Relaxed structures from a DFT study of these cases:
- N on Si's site with added H near the interface of Al2O3 on Si(001)
- N on Si's site near the interface of Al2O3 on Si(001)

They can include metastable forms and reference structures, such as a clean host or a free molecule. Learned potentials proposed many of the starting structures, and made any amorphous part.

A periodic cell (Al54H5NO93Si103, charge -1, net moment 1 μB), relaxed in r2SCAN:
256
Lattice="10.8885 0 0 0 10.8885 0 0.0498 0.3116 31.9149" pbc="T T T"
O 1.47 4.249 0.027
O 4.06 7.098 0.098
Si 8.386 2.582 0.547
Si 0.255 5.298 0.522
Si 5.128 5.922 0.526
Si 6.028 10.431 0.493
Si 7.762 8.764 0.63
Si 10.718 0.441 0.676
Si 2.584 3.194 0.683
Si 3.064 8.257 0.708
Si 6.896 1.336 1.845
Si 1.409 6.961 1.804
Si 6.833 6.972 1.831
Si 1.459 1.551 1.947
Si 9.589 4.164 1.872
Si 9.524 9.693 1.873
Si 4.131 4.339 1.973
Si 4.337 9.678 1.996
Si 2.872 0.161 3.23
Si 5.545 2.843 3.15
Si 8.234 5.593 3.16
Si 0.067 8.317 3.172
Si 8.248 0.135 3.344
Si 0.04 2.857 3.317
Si 2.741 5.661 3.308
Si 5.575 8.269 3.368
Si 6.89 4.218 4.545
Si 4.19 1.54 4.598
Si 1.419 4.246 4.64
Si 9.592 6.959 4.56
Si 1.455 9.675 4.552
Si 9.614 1.494 4.682
Si 4.145 6.956 4.673
Si 6.921 9.644 4.7
Si 0.128 0.131 5.979
Si 5.534 0.163 5.984
Si 2.81 2.879 5.971
Si 8.23 2.878 5.968
Si 0.057 5.611 5.968
Si 5.532 5.564 5.958
Si 2.793 8.341 5.981
Si 8.287 8.29 6.014
Si 4.175 4.223 7.335
Si 9.6 4.224 7.322
Si 6.891 6.931 7.342
Si 1.44 6.965 7.332
Si 4.169 9.686 7.341
Si 9.649 9.677 7.343
Si 1.484 1.496 7.36
Si 6.89 1.521 7.361
Si 8.274 0.146 8.701
Si 2.867 0.154 8.742
Si 0.07 2.852 8.687
Si 5.523 2.883 8.717
Si 2.817 5.593 8.681
Si 8.251 5.565 8.688
Si 0.109 8.334 8.7
Si 5.534 8.321 8.7
Si 1.448 4.216 10.022
Si 9.625 6.944 9.998
Si 4.254 1.494 10.128
Si 9.602 1.511 10.101
Si 6.891 4.235 10.075
Si 4.177 6.946 10.064
Si 1.475 9.68 10.07
Si 6.914 9.677 10.074
Si 0.097 0.126 11.432
Si 2.783 2.833 11.384
Si 0.105 5.624 11.352
Si 5.564 5.618 11.445
Si 8.259 8.245 11.372
Si 2.821 8.307 11.428
Si 5.719 0.222 11.534
Si 8.208 2.873 11.462
Si 4.156 4.202 12.682
Si 9.573 4.335 12.679
Si 9.657 9.539 12.708
Si 4.237 9.716 12.675
Si 1.414 1.526 12.804
Si 1.439 6.925 12.781
Si 6.929 6.977 12.861
Si 7.017 1.619 13.12
H 8.776 10.357 13.589
Si 10.836 2.965 14.032
Si 2.847 5.524 14.024
Si 5.552 8.446 14.117
Si 2.854 10.98 14.051
Si 5.383 2.909 14.191
Si 8.261 5.554 14.233
Si 0.023 8.218 14.154
N 7.964 1.145 14.43
Si 9.276 1.716 15.334
Si 1.422 4.203 15.347
Si 4.16 7.003 15.274
Si 1.406 9.679 15.35
Si 4.047 1.475 15.562
Si 6.78 4.2 15.553
Si 9.558 6.948 15.689
Si 6.625 9.614 15.876
Si 0.249 0.583 16.279
Si 2.031 2.237 16.511
Si 2.641 8.154 16.61
Si 0.489 5.811 16.743
Si 5.664 5.896 16.668
Si 7.926 2.729 17.045
Si 5.543 0.437 17.11
Si 7.913 8.067 17.089
O 1.556 7.013 17.158
O 6.849 6.815 17.415
O 6.923 1.384 17.541
H 10.859 0.314 17.726
H 4.811 5.342 17.741
O 3.536 8.74 17.811
O 2.099 2.308 18.182
O 0.405 5.042 18.198
O 8.246 3.34 18.495
O 8.497 8.709 18.452
O 5.146 0.404 18.765
Al 1.03 3.613 19.216
Al 1.561 0.846 19.264
O 1.425 10.028 19.261
Al 6.979 0.895 19.405
Al 3.698 8.273 19.455
O 8.742 0.607 19.627
O 2.486 4.641 19.567
O 5.395 7.63 19.6
O 0.304 2.049 19.69
Al 1.139 6.039 19.729
O 5.421 4.696 19.824
O 7.91 5.615 19.875
Al 6.249 6.172 19.983
O 2.222 7.467 20.004
Al 8.611 9.641 19.951
Al 7.592 3.782 20.143
O 10.671 7.2 20.096
O 6.556 2.293 20.342
Al 0.821 8.775 20.344
O 6.868 10.167 20.34
Al 4.399 0.206 20.422
O 2.845 1.044 20.498
Al 3.893 4.418 20.549
Al 9.794 1.606 20.633
O 0.273 4.669 20.572
Al 9.099 6.643 20.703
O 4.24 9.398 20.719
O 10.14 9.623 20.822
Al 5.988 8.707 20.982
O 8.057 8.112 21.105
O 9.045 3.144 21.176
O 4.107 3.032 21.621
O 6.089 6.623 21.762
O 5.183 0.732 21.942
Al 2.789 1.897 22.048
O 3.39 5.49 21.982
O 10.581 0.935 22.053
Al 5.824 2.499 22.068
O 6.903 4.058 22.067
Al 10.409 4.433 22.131
O 1.362 9.209 22.105
O 9.069 5.702 22.24
O 1.503 3.103 22.387
Al 10.633 10.037 22.517
Al 4.636 6.462 22.726
O 6.187 9.136 22.751
O 7.341 1.667 22.92
Al 8.194 8.446 22.894
Al 6.641 10.929 22.908
Al 8.3 3.119 22.976
Al 2.158 4.639 22.958
O 0.704 5.598 23.048
Al 7.206 5.581 23.087
O 9.981 8.307 23.191
O 2.16 0.884 23.33
O 3.965 7.952 23.264
O 8.325 10.216 23.265
Al 2.413 8.76 23.398
Al 0.41 1.821 23.503
O 10.047 3.177 23.453
Al 10.89 6.984 23.936
O 5.27 2.734 23.969
O 5.468 5.579 23.974
O 7.637 7.151 23.961
O 7.928 4.353 24.315
Al 4.967 9.169 24.277
O 10.743 10.812 24.25
O 2.977 4.136 24.42
O 5.714 10.824 24.511
O 1.453 7.83 24.566
Al 4.739 4.214 24.698
O 3.181 9.742 24.729
Al 9.125 10.482 24.839
Al 2.125 0.441 25.081
Al 5.06 1.424 25.088
O 1.025 2.061 25.293
O 10.243 6.155 25.354
Al 8.86 5.062 25.59
Al 7.39 7.68 25.647
O 3.43 1.571 25.698
O 5.702 8.291 25.654
O 8.546 9.046 25.711
Al 2.307 3.161 25.842
O 8.555 0.613 26.189
Al 1.998 8.446 26.18
O 1.423 10.223 26.435
O 4.49 4.35 26.48
O 1.845 4.913 26.55
O 7.718 6.103 26.451
O 5.868 2.019 26.561
O 9.864 4.225 26.811
O 3.464 7.442 26.76
Al 0.277 5.748 26.904
Al 3.387 5.708 27.057
Al 7.35 1.376 27.174
O 0.795 7.525 27.171
Al 5.18 8.116 27.423
Al 8.224 9.756 27.37
O 2.735 2.897 27.728
Al 4.724 2.872 27.675
O 7.244 8.295 27.694
Al 0.405 10.863 27.744
Al 9.67 2.981 27.994
O 9.933 9.727 27.966
O 7.958 2.652 28.178
Al 7.614 6.595 28.176
O 7.047 10.894 28.215
O 10.613 1.522 28.335
O 5.651 6.546 28.264
O 4.678 9.43 28.389
O 9.435 6.896 28.537
Al 10.647 8.135 28.478
O 0.513 5.234 28.674
O 4.431 1.36 28.776
O 3.315 5.282 28.841
Al 2.702 1.547 28.943
Al 1.903 4.199 28.863
O 1.803 10.944 28.924
O 5.601 3.781 28.953
Al 5.454 10.759 29.124
O 7.962 5.228 29.295
Al 4.999 5.403 29.415
Al 7.283 3.642 29.534
Al 9.816 5.415 29.619
O 9.909 3.519 29.68
O 1.645 2.699 29.886
O 0.584 8.582 29.874
Al 10.852 2.078 30.18
Al 1.42 9.942 30.369
O 5.722 10.926 30.84
O 0.411 0.429 31.023
O 5.54 5.554 31.026
O 7.549 3.162 31.154
O 10.309 6.017 31.165
H 8.226 8.703 31.157
H 3.444 2.889 31.508
O 2.645 9.616 31.489
O 9.805 1.987 31.875

A periodic cell (Al54H5NO93Si103, charge +1, net moment 1 μB), relaxed in r2SCAN:
256
Lattice="10.8885 0 0 0 10.8885 0 0.0498 0.3116 31.9149" pbc="T T T"
O 1.473 4.237 0.034
O 4.051 7.083 0.112
Si 0.254 5.282 0.525
Si 5.122 5.908 0.529
Si 6.023 10.415 0.492
Si 8.38 2.566 0.55
Si 7.757 8.747 0.631
Si 10.71 0.424 0.676
Si 2.582 3.176 0.686
Si 3.056 8.243 0.713
Si 1.404 6.943 1.81
Si 6.828 6.957 1.832
Si 6.889 1.317 1.85
Si 1.452 1.534 1.948
Si 9.586 4.147 1.875
Si 9.517 9.675 1.876
Si 4.127 4.322 1.978
Si 4.332 9.663 1.999
Si 2.865 0.143 3.229
Si 5.538 2.824 3.153
Si 8.229 5.575 3.159
Si 0.058 8.297 3.174
Si 8.24 0.111 3.349
Si 0.033 2.836 3.318
Si 2.734 5.64 3.311
Si 5.569 8.251 3.367
Si 6.885 4.199 4.545
Si 1.447 9.656 4.549
Si 4.181 1.519 4.599
Si 1.412 4.223 4.642
Si 9.585 6.937 4.561
Si 9.604 1.474 4.684
Si 4.139 6.937 4.672
Si 6.914 9.614 4.706
Si 0.115 0.106 5.975
Si 5.529 0.14 5.979
Si 2.8 2.855 5.973
Si 8.224 2.862 5.97
Si 5.524 5.542 5.957
Si 0.049 5.588 5.966
Si 2.784 8.321 5.975
Si 8.276 8.253 6.022
Si 4.166 4.204 7.331
Si 9.597 4.205 7.329
Si 1.435 6.941 7.324
Si 4.166 9.659 7.332
Si 9.636 9.65 7.338
Si 1.466 1.472 7.357
Si 6.879 1.503 7.354
Si 6.886 6.886 7.359
Si 2.854 0.126 8.721
Si 8.264 0.13 8.689
Si 0.066 2.836 8.693
Si 5.513 2.862 8.713
Si 8.238 5.511 8.722
Si 2.81 5.572 8.676
Si 0.094 8.301 8.688
Si 5.526 8.291 8.695
Si 1.447 4.2 10.027
Si 9.619 6.92 10.001
Si 1.476 9.635 10.041
Si 4.211 1.493 10.102
Si 9.589 1.485 10.095
Si 6.877 4.162 10.123
Si 4.182 6.909 10.059
Si 6.903 9.665 10.054
Si 0.123 0.126 11.392
Si 2.785 2.831 11.404
Si 0.083 5.584 11.355
Si 8.239 8.246 11.366
Si 2.809 8.262 11.402
Si 5.626 0.167 11.484
Si 8.202 2.781 11.541
Si 5.57 5.591 11.46
Si 9.754 9.479 12.604
Si 4.2 4.156 12.718
Si 9.544 4.305 12.699
Si 4.185 9.681 12.669
Si 1.408 1.504 12.799
Si 1.448 6.881 12.752
Si 6.93 6.979 12.853
Si 6.884 1.463 13.115
Si 10.761 2.877 14.022
Si 2.849 5.492 14.029
H 8.472 10.744 13.971
Si 0.07 8.226 14.127
Si 5.602 8.509 14.082
Si 2.843 10.98 14.057
Si 8.286 5.593 14.232
Si 5.429 2.9 14.301
N 7.859 0.504 14.531
Si 4.148 7.059 15.235
Si 1.35 4.178 15.343
Si 9.247 1.604 15.443
Si 1.399 9.694 15.363
Si 3.976 1.49 15.595
Si 6.806 4.322 15.611
Si 9.619 6.993 15.649
Si 6.847 9.983 15.61
Si 0.226 0.544 16.37
Si 1.973 2.255 16.552
Si 5.722 6.126 16.645
Si 2.651 8.178 16.614
Si 0.496 5.829 16.744
Si 8.086 8.337 16.91
Si 5.51 0.532 17.123
Si 7.88 2.797 17.071
O 1.595 7.004 17.121
O 6.833 7.279 17.065
O 6.867 1.49 17.539
H 10.797 0.232 17.788
O 3.583 8.742 17.793
H 5.055 5.64 17.865
O 2.092 2.32 18.201
O 0.397 5.061 18.182
O 8.585 8.902 18.323
O 8.342 3.358 18.485
O 5.146 0.386 18.749
O 1.441 10.053 19.231
Al 1.57 0.867 19.311
Al 0.97 3.644 19.256
Al 6.981 0.896 19.444
Al 3.739 8.25 19.444
O 8.742 0.641 19.618
O 2.427 4.65 19.612
O 5.446 7.619 19.573
O 0.294 2.057 19.695
O 5.329 4.719 19.813
O 7.882 5.618 19.844
Al 1.125 6.065 19.752
Al 8.639 9.662 19.927
O 2.23 7.484 19.97
Al 6.213 6.139 20.059
O 10.664 7.239 20.072
Al 7.66 3.781 20.168
O 6.564 2.336 20.308
Al 0.836 8.806 20.339
O 6.888 10.153 20.285
Al 4.387 11.085 20.445
O 2.848 1.053 20.528
O 0.174 4.72 20.544
Al 3.842 4.43 20.589
Al 9.8 1.597 20.661
Al 9.111 6.618 20.701
O 4.267 9.383 20.699
O 10.158 9.662 20.804
Al 6.026 8.701 20.968
O 8.078 8.113 21.064
O 9.064 3.136 21.191
O 4.099 3.037 21.638
O 6.084 6.644 21.785
O 5.236 0.733 21.903
O 3.381 5.518 22.006
O 10.602 0.94 22.063
Al 2.743 1.953 22.06
Al 5.828 2.515 22.066
O 6.912 4.075 22.05
O 1.373 9.231 22.098
Al 10.441 4.425 22.16
O 9.063 5.685 22.233
O 1.469 3.183 22.331
Al 10.628 10.04 22.524
O 6.218 9.148 22.729
Al 4.636 6.476 22.759
O 7.358 1.68 22.896
Al 8.196 8.452 22.881
Al 6.665 10.94 22.912
Al 8.309 3.131 22.994
Al 2.155 4.672 22.991
O 0.702 5.63 23.048
Al 7.213 5.585 23.109
O 9.989 8.312 23.171
O 8.351 10.226 23.246
O 2.137 0.951 23.348
O 3.974 7.974 23.266
Al 2.421 8.786 23.404
O 10.052 3.171 23.48
Al 0.379 1.787 23.567
O 5.29 2.735 23.964
O 5.473 5.572 23.983
Al 10.893 7.007 23.957
O 7.644 7.16 23.957
O 7.931 4.357 24.318
Al 4.976 9.191 24.276
O 10.734 10.831 24.255
O 2.981 4.113 24.417
O 5.741 10.838 24.5
O 1.457 7.863 24.574
Al 4.741 4.205 24.709
O 3.209 9.803 24.68
Al 9.118 10.491 24.845
Al 2.16 0.457 25.098
Al 5.081 1.431 25.095
O 1.028 2.056 25.334
O 10.245 6.159 25.358
Al 8.863 5.063 25.601
O 5.701 8.299 25.647
O 3.452 1.589 25.708
Al 7.39 7.685 25.652
O 8.546 9.053 25.703
Al 2.308 3.17 25.868
O 8.556 0.622 26.188
Al 1.983 8.43 26.213
O 7.714 6.102 26.447
O 1.445 10.217 26.432
O 4.48 4.345 26.485
O 1.845 4.924 26.532
O 5.88 2.027 26.566
O 9.866 4.225 26.818
O 3.461 7.443 26.76
Al 0.276 5.737 26.916
Al 3.381 5.707 27.069
Al 7.356 1.377 27.186
O 0.786 7.514 27.186
Al 5.18 8.114 27.421
Al 8.226 9.753 27.372
O 2.726 2.901 27.747
Al 4.723 2.866 27.681
O 7.247 8.289 27.681
Al 0.413 10.861 27.739
Al 9.675 2.978 28.003
O 9.939 9.723 27.96
O 7.964 2.649 28.191
Al 7.611 6.587 28.177
O 7.051 10.889 28.218
O 10.619 1.517 28.34
O 5.649 6.544 28.264
O 4.678 9.427 28.387
O 9.432 6.886 28.542
Al 10.637 8.13 28.492
O 0.517 5.219 28.683
O 4.431 1.354 28.776
Al 1.907 4.192 28.905
O 3.312 5.283 28.853
O 1.803 10.934 28.928
Al 2.702 1.539 28.952
O 5.599 3.776 28.958
Al 5.454 10.754 29.123
O 7.959 5.221 29.301
Al 5 5.4 29.416
Al 7.279 3.635 29.542
Al 9.813 5.405 29.625
O 9.91 3.51 29.693
O 1.649 2.683 29.912
O 0.575 8.57 29.889
Al 10.852 2.064 30.181
Al 1.417 9.93 30.371
O 5.716 10.915 30.843
O 0.404 0.415 31.029
O 5.538 5.544 31.032
O 7.54 3.154 31.165
O 10.305 6.005 31.174
H 8.227 8.682 31.162
H 3.452 2.868 31.523
O 2.633 9.607 31.505
O 9.796 1.97 31.887

A periodic cell (Al54H5NO93Si103, charge +1, net moment 1 μB), relaxed in r2SCAN:
256
Lattice="10.8885 0 0 0 10.8885 0 0.0498 0.3116 31.9149" pbc="T T T"
O 1.479 4.269 0.027
O 4.054 7.114 0.108
Si 8.384 2.591 0.546
Si 0.256 5.309 0.516
Si 5.122 5.937 0.525
Si 6.022 10.447 0.492
Si 7.759 8.786 0.64
Si 10.712 0.449 0.68
Si 2.587 3.21 0.685
Si 3.057 8.274 0.705
Si 6.886 1.355 1.845
Si 1.4 6.981 1.8
Si 6.825 6.992 1.831
Si 1.453 1.569 1.945
Si 9.585 4.181 1.867
Si 9.511 9.718 1.891
Si 4.125 4.361 1.981
Si 4.328 9.698 1.994
Si 5.54 2.863 3.149
Si 2.865 0.182 3.225
Si 8.23 5.613 3.153
Si 0.059 8.338 3.171
Si 0.033 2.878 3.313
Si 2.731 5.686 3.307
Si 8.234 0.167 3.356
Si 5.565 8.291 3.365
Si 6.885 4.243 4.539
Si 1.444 9.701 4.545
Si 4.181 1.562 4.593
Si 1.406 4.272 4.636
Si 9.581 6.982 4.555
Si 9.601 1.534 4.691
Si 4.131 6.984 4.673
Si 6.904 9.668 4.7
Si 5.522 5.585 5.946
Si 0.113 0.158 5.969
Si 5.519 0.186 5.982
Si 2.8 2.904 5.958
Si 8.227 2.931 5.984
Si 0.048 5.644 5.963
Si 8.272 8.313 6.006
Si 2.774 8.369 5.978
Si 1.465 1.531 7.342
Si 6.88 1.552 7.344
Si 4.159 4.252 7.319
Si 9.592 4.296 7.35
Si 1.423 6.993 7.334
Si 6.875 6.952 7.33
Si 4.147 9.71 7.339
Si 9.637 9.7 7.329
Si 2.831 0.181 8.725
Si 8.264 0.174 8.676
Si 0.08 2.907 8.675
Si 5.513 2.914 8.692
Si 2.806 5.621 8.673
Si 8.248 5.657 8.729
Si 5.501 8.318 8.681
Si 0.085 8.363 8.701
Si 1.445 4.267 10.033
Si 6.86 4.29 10.046
Si 6.891 9.682 10.012
Si 4.208 1.542 10.081
Si 9.607 1.548 10.05
Si 4.153 6.956 10.077
Si 9.603 7.062 10.088
Si 1.457 9.691 10.064
Si 0.103 0.181 11.408
Si 5.618 0.165 11.414
Si 2.799 2.882 11.388
Si 8.207 2.926 11.386
Si 0.079 5.661 11.364
Si 2.784 8.315 11.429
Si 5.558 5.637 11.461
Si 8.207 8.405 11.485
Si 4.232 4.155 12.726
Si 9.562 4.341 12.685
Si 4.202 9.706 12.685
Si 7.035 1.452 12.844
Si 1.436 1.558 12.79
Si 1.372 6.985 12.799
Si 9.518 9.869 12.832
Si 6.915 6.998 12.882
H 9.263 1.214 13.013
N 8.668 0.635 13.62
Si 10.86 2.985 14.029
Si 2.837 5.517 14.021
Si 5.509 8.427 14.126
Si 2.846 11 14.052
Si 5.529 2.762 14.212
Si 8.278 5.577 14.23
Si 10.81 8.363 14.195
Si 9.403 1.545 15.255
Si 4.146 6.967 15.294
Si 1.425 4.213 15.368
Si 1.443 9.683 15.375
Si 6.835 4.181 15.542
Si 4.058 1.448 15.586
Si 9.552 6.973 15.693
Si 6.527 9.53 15.95
Si 0.338 0.58 16.333
Si 2.073 2.273 16.555
Si 2.66 8.144 16.639
Si 0.485 5.83 16.746
Si 5.649 5.832 16.669
Si 7.869 2.629 17.003
Si 7.903 8.007 17.109
Si 5.477 0.391 17.177
O 1.544 7.032 17.154
O 6.847 6.747 17.383
O 6.882 1.328 17.524
H 10.79 0.331 17.734
H 4.806 5.236 17.722
O 3.577 8.725 17.819
O 2.127 2.312 18.21
O 0.399 5.037 18.169
O 8.342 3.239 18.401
O 8.509 8.672 18.433
O 5.114 0.378 18.81
O 1.428 10.042 19.224
Al 1.583 0.854 19.306
Al 0.959 3.633 19.261
Al 6.982 0.836 19.456
Al 3.744 8.228 19.468
O 8.747 0.561 19.615
O 2.415 4.641 19.628
O 5.441 7.596 19.588
O 0.296 2.033 19.683
Al 1.128 6.055 19.746
O 5.335 4.719 19.787
O 7.925 5.543 19.857
Al 6.258 6.116 20.026
O 2.235 7.469 19.983
Al 8.63 9.575 19.958
Al 7.706 3.716 20.127
O 10.679 7.226 20.077
O 6.587 2.301 20.294
Al 0.843 8.79 20.34
O 6.889 10.096 20.31
O 0.127 4.726 20.515
Al 4.367 11.061 20.487
O 2.826 1.026 20.558
Al 9.812 1.527 20.65
Al 3.857 4.421 20.576
Al 9.155 6.544 20.716
O 4.258 9.354 20.735
O 10.163 9.629 20.814
Al 6.014 8.657 20.996
O 8.108 8.049 21.097
O 9.082 3.071 21.172
O 4.108 3.018 21.622
O 6.111 6.62 21.77
O 5.255 0.713 21.914
Al 2.704 1.985 22.048
O 6.932 4.041 22.044
O 3.418 5.513 21.996
O 10.616 0.903 22.068
Al 5.843 2.494 22.059
O 1.384 9.218 22.105
O 1.47 3.257 22.244
Al 10.517 4.368 22.166
O 9.099 5.625 22.258
Al 10.631 10.007 22.528
O 6.218 9.121 22.748
Al 4.673 6.457 22.757
O 7.379 1.653 22.895
Al 8.218 8.411 22.889
Al 6.68 10.917 22.911
Al 8.332 3.108 22.972
Al 2.191 4.688 22.981
O 0.734 5.633 23.045
Al 7.242 5.545 23.101
O 10.007 8.294 23.191
O 8.36 10.191 23.238
O 3.988 7.937 23.289
O 2.107 1.009 23.364
Al 2.443 8.764 23.4
O 10.076 3.124 23.482
Al 0.334 1.703 23.626
O 5.303 2.716 23.955
O 5.496 5.543 23.98
Al 10.915 6.99 23.964
O 7.658 7.124 23.961
O 7.952 4.32 24.319
Al 4.993 9.18 24.272
O 10.715 10.818 24.269
O 2.985 4.081 24.404
O 5.776 10.822 24.514
O 1.476 7.858 24.585
O 3.238 9.833 24.62
Al 4.75 4.183 24.702
Al 9.098 10.465 24.845
Al 2.198 0.451 25.101
Al 5.105 1.418 25.091
O 1.026 2.019 25.385
O 10.257 6.142 25.358
Al 8.87 5.05 25.595
Al 7.388 7.66 25.648
O 5.704 8.282 25.65
O 3.474 1.587 25.71
O 8.54 9.029 25.704
Al 2.31 3.157 25.87
O 8.553 0.599 26.19
Al 1.977 8.403 26.233
O 7.721 6.085 26.449
O 1.476 10.196 26.424
O 4.483 4.333 26.478
O 1.854 4.917 26.522
O 5.891 2.022 26.566
O 9.874 4.216 26.816
O 3.462 7.435 26.765
Al 0.282 5.719 26.916
Al 3.39 5.696 27.066
Al 7.361 1.365 27.189
O 0.783 7.497 27.197
Al 5.187 8.107 27.425
Al 8.228 9.74 27.372
O 2.73 2.897 27.749
Al 4.727 2.857 27.675
O 7.247 8.279 27.69
Al 0.422 10.861 27.716
O 9.951 9.716 27.944
Al 9.68 2.97 28
O 7.97 2.639 28.188
Al 7.615 6.578 28.176
O 7.055 10.878 28.223
O 10.622 1.51 28.338
O 5.65 6.531 28.257
O 4.682 9.418 28.393
O 9.432 6.881 28.545
Al 10.636 8.126 28.497
O 0.523 5.209 28.682
O 4.433 1.346 28.77
Al 1.913 4.185 28.91
O 3.316 5.276 28.851
O 1.799 10.933 28.921
Al 2.705 1.534 28.951
O 5.6 3.769 28.958
Al 5.457 10.749 29.124
O 7.961 5.213 29.298
Al 5.004 5.394 29.417
Al 7.282 3.628 29.533
Al 9.814 5.4 29.62
O 9.914 3.506 29.689
O 1.655 2.677 29.917
O 0.569 8.572 29.896
Al 10.854 2.062 30.176
Al 1.408 9.938 30.367
O 5.719 10.932 30.842
O 0.398 0.422 31.033
O 5.534 5.561 31.033
O 7.542 3.162 31.16
O 10.304 6.016 31.164
H 8.239 8.725 31.173
H 3.461 2.905 31.524
O 2.639 9.633 31.491
O 9.8 1.992 31.889
